Relaxed structures: Fm-3m CaO(100) on Fm-3m CaF2(111)

8 cells of CaO(100) on 7 of CaF2(111), with [01-1] along [1-21]; the film is strained by −0.9% and −1.9% in the plane and +1.0% along its normal. The learned potential PET-MAD placed the film on the substrate, for up to three pairs of terminations. DFT then relaxed up to 6 Å on each side of the interface, with the rest of the substrate held and the rest of the film rigid, and the same atoms of each slab alone.

The interface (106 Ca, 84 F and 64 O atoms), relaxed in r2SCAN+rVV10:
254
Lattice="0 6.6465 0 -13.4308 -3.3233 0 0 0 50.4" pbc="T T F"
F -13.427 -3.321 6.963
F -11.508 0.002 6.963
F -7.67 0.002 6.963
F -3.833 0.002 6.963
F -9.589 3.325 6.963
F -5.752 3.325 6.963
F -1.914 3.325 6.963
Ca -11.51 -2.217 7.772
Ca -13.429 1.106 7.772
Ca -9.591 1.106 7.772
Ca -5.754 1.106 7.772
Ca -1.917 1.106 7.772
Ca -7.673 4.429 7.772
Ca -3.835 4.429 7.772
F -13.426 -1.108 8.562
F -9.589 -1.108 8.562
F -5.752 -1.108 8.562
F -11.508 2.216 8.562
F -7.67 2.216 8.562
F -3.833 2.216 8.562
F -1.914 5.539 8.562
F -11.512 -2.216 10.105
F -9.593 1.107 10.105
F -5.756 1.107 10.105
F -1.918 1.107 10.105
F -7.674 4.431 10.105
F -3.837 4.431 10.105
F 0 4.43 10.105
Ca -9.597 -1.108 10.889
Ca -5.76 -1.108 10.889
Ca -11.516 2.215 10.889
Ca -7.678 2.215 10.889
Ca -3.841 2.215 10.889
Ca -0.004 2.215 10.889
Ca -1.922 5.538 10.889
F -11.512 -0.002 11.677
F -7.675 -0.002 11.677
F -3.837 -0.002 11.677
F -9.593 3.322 11.677
F -5.756 3.322 11.677
F -1.919 3.322 11.677
F 0 6.645 11.677
F -9.593 -1.108 13.248
F -5.756 -1.108 13.248
F -11.512 2.216 13.248
F -7.675 2.216 13.248
F -3.837 2.216 13.248
F 0 2.215 13.248
F -1.919 5.539 13.248
Ca -11.512 0 14.032
Ca -7.675 0 14.032
Ca -3.837 0 14.032
Ca 0 0 14.032
Ca -9.593 3.323 14.032
Ca -5.756 3.323 14.032
Ca -1.919 3.323 14.032
F -11.512 -2.216 14.815
F -9.593 1.108 14.815
F -5.756 1.108 14.815
F -1.919 1.108 14.815
F -7.675 4.431 14.815
F -3.837 4.431 14.815
F 0 4.431 14.815
F -11.512 0 16.382
F -7.675 0 16.382
F -3.837 0 16.382
F 0 0 16.382
F -9.593 3.323 16.382
F -5.756 3.323 16.382
F -1.919 3.323 16.382
Ca -11.512 -2.216 17.165
Ca -9.593 1.108 17.165
Ca -5.756 1.108 17.165
Ca -1.919 1.108 17.165
Ca -7.675 4.431 17.165
Ca -3.837 4.431 17.165
Ca 0 4.431 17.165
F -9.593 -1.108 17.948
F -5.756 -1.108 17.948
F -11.512 2.216 17.948
F -7.675 2.216 17.948
F -3.837 2.216 17.948
F 0 2.215 17.948
F -1.919 5.539 17.948
F -11.515 -2.218 19.519
F -9.595 1.106 19.52
F -5.754 1.107 19.518
F -1.916 1.105 19.518
F -7.678 4.431 19.518
F -3.836 4.429 19.52
F 0 4.432 19.519
Ca -9.609 -1.1 20.305
Ca -5.771 -1.113 20.297
Ca -11.509 2.2 20.298
Ca -7.66 2.211 20.297
Ca -3.825 2.225 20.306
Ca -0.001 2.228 20.313
Ca -1.923 5.523 20.297
F -11.527 -0.016 21.121
F -7.687 -0.003 21.092
F -3.844 0.006 21.068
F -0.001 0.016 21.068
F -9.588 3.328 21.069
F -5.744 3.319 21.095
F -1.907 3.305 21.122
F -5.751 -1.104 22.627
F -11.521 2.217 22.618
F -7.68 2.218 22.63
F -1.913 5.537 22.616
F -9.586 -1.104 22.667
F -3.848 2.219 22.674
F 0 2.205 22.735
Ca 0 6.625 23.341
Ca -3.886 -0.012 23.357
Ca -9.542 3.312 23.364
Ca -7.742 -0.01 23.455
Ca -5.694 3.313 23.467
Ca -11.544 -0.023 23.57
Ca -1.895 3.299 23.575
F -11.404 -2.229 24.189
F -5.886 1.131 24.191
F -2.01 1.089 24.184
F -9.675 1.168 24.19
F -7.551 4.458 24.191
F -3.766 4.495 24.191
F -0.007 4.508 24.2
O -11.771 -0.274 26.411
O -1.718 3.049 26.409
Ca -10.155 -1.961 26.507
O -8.39 -0.282 26.475
Ca -10.077 1.374 26.517
Ca -6.696 1.367 26.499
Ca -3.341 1.362 26.513
O -5.098 3.042 26.468
Ca -6.794 4.691 26.5
Ca -3.412 4.698 26.519
Ca -0.029 4.7 26.532
O -5.019 -0.295 26.561
O -1.685 -0.309 26.625
Ca -0.035 1.366 26.557
O -11.812 3.016 26.621
O -8.472 3.031 26.551
O -10.112 -1.939 28.891
Ca -11.775 -0.283 28.917
Ca -8.417 -0.29 28.898
Ca -5.064 -0.294 28.903
Ca -1.71 -0.3 28.924
O -10.1 1.356 28.919
O -6.74 1.371 28.899
O -3.381 1.386 28.891
O -0.031 1.393 28.895
Ca -11.782 3.024 28.921
Ca -8.43 3.03 28.901
Ca -5.076 3.034 28.9
Ca -1.716 3.041 28.919
O -6.753 4.692 28.901
O -3.392 4.678 28.922
O -0.031 4.672 28.933
Ca -10.104 -1.953 31.317
O -11.783 -0.291 31.317
O -8.425 -0.291 31.317
O -5.068 -0.291 31.317
O -1.71 -0.291 31.317
Ca -10.104 1.37 31.317
Ca -6.746 1.37 31.317
Ca -3.389 1.37 31.317
Ca -0.031 1.37 31.317
O -11.783 3.032 31.317
O -8.425 3.032 31.317
O -5.068 3.032 31.317
O -1.71 3.032 31.317
Ca -6.746 4.693 31.317
Ca -3.389 4.693 31.317
Ca -0.031 4.693 31.317
O -10.104 -1.953 33.736
Ca -11.783 -0.291 33.736
Ca -8.425 -0.291 33.736
Ca -5.068 -0.291 33.736
Ca -1.71 -0.291 33.736
O -10.104 1.37 33.736
O -6.746 1.37 33.736
O -3.389 1.37 33.736
O -0.031 1.37 33.736
Ca -11.783 3.032 33.736
Ca -8.425 3.032 33.736
Ca -5.068 3.032 33.736
Ca -1.71 3.032 33.736
O -6.746 4.693 33.736
O -3.389 4.693 33.736
O -0.031 4.693 33.736
Ca -10.104 -1.953 36.156
O -11.783 -0.291 36.156
O -8.425 -0.291 36.156
O -5.068 -0.291 36.156
O -1.71 -0.291 36.156
Ca -10.104 1.37 36.156
Ca -6.746 1.37 36.156
Ca -3.389 1.37 36.156
Ca -0.031 1.37 36.156
O -11.783 3.032 36.156
O -8.425 3.032 36.156
O -5.068 3.032 36.156
O -1.71 3.032 36.156
Ca -6.746 4.693 36.156
Ca -3.389 4.693 36.156
Ca -0.031 4.693 36.156
O -10.104 -1.953 38.576
Ca -11.783 -0.291 38.576
Ca -8.425 -0.291 38.576
Ca -5.068 -0.291 38.576
Ca -1.71 -0.291 38.576
O -10.104 1.37 38.576
O -6.746 1.37 38.576
O -3.389 1.37 38.576
O -0.031 1.37 38.576
Ca -11.783 3.032 38.576
Ca -8.425 3.032 38.576
Ca -5.068 3.032 38.576
Ca -1.71 3.032 38.576
O -6.746 4.693 38.576
O -3.389 4.693 38.576
O -0.031 4.693 38.576
Ca -10.104 -1.954 40.982
O -11.784 -0.292 40.97
O -8.426 -0.292 40.97
O -5.068 -0.292 40.97
O -1.71 -0.291 40.97
Ca -10.104 1.369 40.982
Ca -6.746 1.369 40.982
Ca -3.388 1.369 40.982
Ca -0.031 1.369 40.982
O -11.784 3.032 40.97
O -8.426 3.032 40.97
O -5.068 3.032 40.97
O -1.71 3.032 40.97
Ca -6.746 4.692 40.982
Ca -3.388 4.692 40.982
Ca -0.031 4.692 40.982
O -10.104 -1.956 43.334
O -10.104 1.367 43.334
O -6.747 1.367 43.334
O -3.389 1.367 43.334
O -0.031 1.367 43.334
O -6.747 4.691 43.334
O -3.389 4.691 43.334
O -0.031 4.691 43.334
Ca -11.782 -0.294 43.37
Ca -8.424 -0.294 43.37
Ca -5.066 -0.294 43.37
Ca -1.709 -0.294 43.37
Ca -11.782 3.029 43.37
Ca -8.424 3.029 43.37
Ca -5.066 3.029 43.37
Ca -1.709 3.029 43.37

The strained slab of Fm-3m CaO(100) alone (64 Ca and 64 O atoms), relaxed in r2SCAN+rVV10:
128
Lattice="0 6.6465 0 -13.4308 -3.3233 0 0 0 30.24" pbc="T T F"
Ca -10.105 -1.961 6.706
O -11.784 -0.299 6.73
O -8.427 -0.299 6.73
O -5.069 -0.299 6.73
O -1.711 -0.299 6.73
Ca -10.105 1.363 6.706
Ca -6.747 1.362 6.706
Ca -3.39 1.362 6.706
Ca -0.032 1.363 6.706
O -11.784 3.024 6.73
O -8.427 3.024 6.73
O -5.069 3.024 6.73
O -1.711 3.024 6.73
Ca -6.747 4.686 6.706
Ca -3.39 4.686 6.706
Ca -0.032 4.686 6.706
O -10.105 -1.96 9.077
Ca -11.784 -0.299 9.087
Ca -8.427 -0.299 9.087
Ca -5.069 -0.299 9.087
Ca -1.711 -0.299 9.087
O -10.105 1.363 9.077
O -6.748 1.363 9.077
O -3.39 1.363 9.077
O -0.032 1.363 9.077
Ca -11.784 3.024 9.087
Ca -8.427 3.024 9.087
Ca -5.069 3.024 9.087
Ca -1.711 3.025 9.087
O -6.748 4.686 9.077
O -3.39 4.686 9.077
O -0.032 4.686 9.077
Ca -10.105 -1.96 11.491
O -11.784 -0.298 11.491
O -8.427 -0.298 11.491
O -5.069 -0.298 11.491
O -1.711 -0.298 11.491
Ca -10.105 1.364 11.491
Ca -6.748 1.364 11.491
Ca -3.39 1.364 11.491
Ca -0.032 1.364 11.491
O -11.784 3.025 11.491
O -8.427 3.025 11.491
O -5.069 3.025 11.491
O -1.711 3.025 11.491
Ca -6.748 4.687 11.491
Ca -3.39 4.687 11.491
Ca -0.032 4.687 11.491
O -10.105 -1.96 13.91
Ca -11.784 -0.298 13.91
Ca -8.427 -0.298 13.91
Ca -5.069 -0.298 13.91
Ca -1.711 -0.298 13.91
O -10.105 1.364 13.91
O -6.748 1.364 13.91
O -3.39 1.364 13.91
O -0.032 1.364 13.91
Ca -11.784 3.025 13.91
Ca -8.427 3.025 13.91
Ca -5.069 3.025 13.91
Ca -1.711 3.025 13.91
O -6.748 4.687 13.91
O -3.39 4.687 13.91
O -0.032 4.687 13.91
Ca -10.105 -1.96 16.33
O -11.784 -0.298 16.33
O -8.427 -0.298 16.33
O -5.069 -0.298 16.33
O -1.711 -0.298 16.33
Ca -10.105 1.364 16.33
Ca -6.748 1.364 16.33
Ca -3.39 1.364 16.33
Ca -0.032 1.364 16.33
O -11.784 3.025 16.33
O -8.427 3.025 16.33
O -5.069 3.025 16.33
O -1.711 3.025 16.33
Ca -6.748 4.687 16.33
Ca -3.39 4.687 16.33
Ca -0.032 4.687 16.33
O -10.105 -1.96 18.75
Ca -11.784 -0.298 18.75
Ca -8.427 -0.298 18.75
Ca -5.069 -0.298 18.75
Ca -1.711 -0.298 18.75
O -10.105 1.364 18.75
O -6.748 1.364 18.75
O -3.39 1.364 18.75
O -0.032 1.364 18.75
Ca -11.784 3.025 18.75
Ca -8.427 3.025 18.75
Ca -5.069 3.025 18.75
Ca -1.711 3.025 18.75
O -6.748 4.687 18.75
O -3.39 4.687 18.75
O -0.032 4.687 18.75
O -11.785 -0.298 21.144
O -8.427 -0.298 21.144
O -5.069 -0.298 21.144
O -1.712 -0.298 21.144
O -11.785 3.025 21.144
O -8.427 3.025 21.144
O -5.069 3.025 21.144
O -1.712 3.025 21.144
Ca -10.105 -1.961 21.156
Ca -10.105 1.362 21.156
Ca -6.747 1.362 21.156
Ca -3.39 1.362 21.156
Ca -0.032 1.363 21.156
Ca -6.747 4.686 21.156
Ca -3.39 4.686 21.156
Ca -0.032 4.686 21.156
O -10.106 -1.962 23.508
Ca -11.783 -0.301 23.544
Ca -8.425 -0.301 23.544
Ca -5.068 -0.301 23.544
Ca -1.71 -0.301 23.544
O -10.106 1.361 23.508
O -6.748 1.361 23.508
O -3.39 1.361 23.508
O -0.033 1.361 23.508
Ca -11.783 3.022 23.544
Ca -8.425 3.022 23.544
Ca -5.068 3.022 23.544
Ca -1.71 3.022 23.544
O -6.748 4.684 23.508
O -3.39 4.684 23.508
O -0.033 4.684 23.508
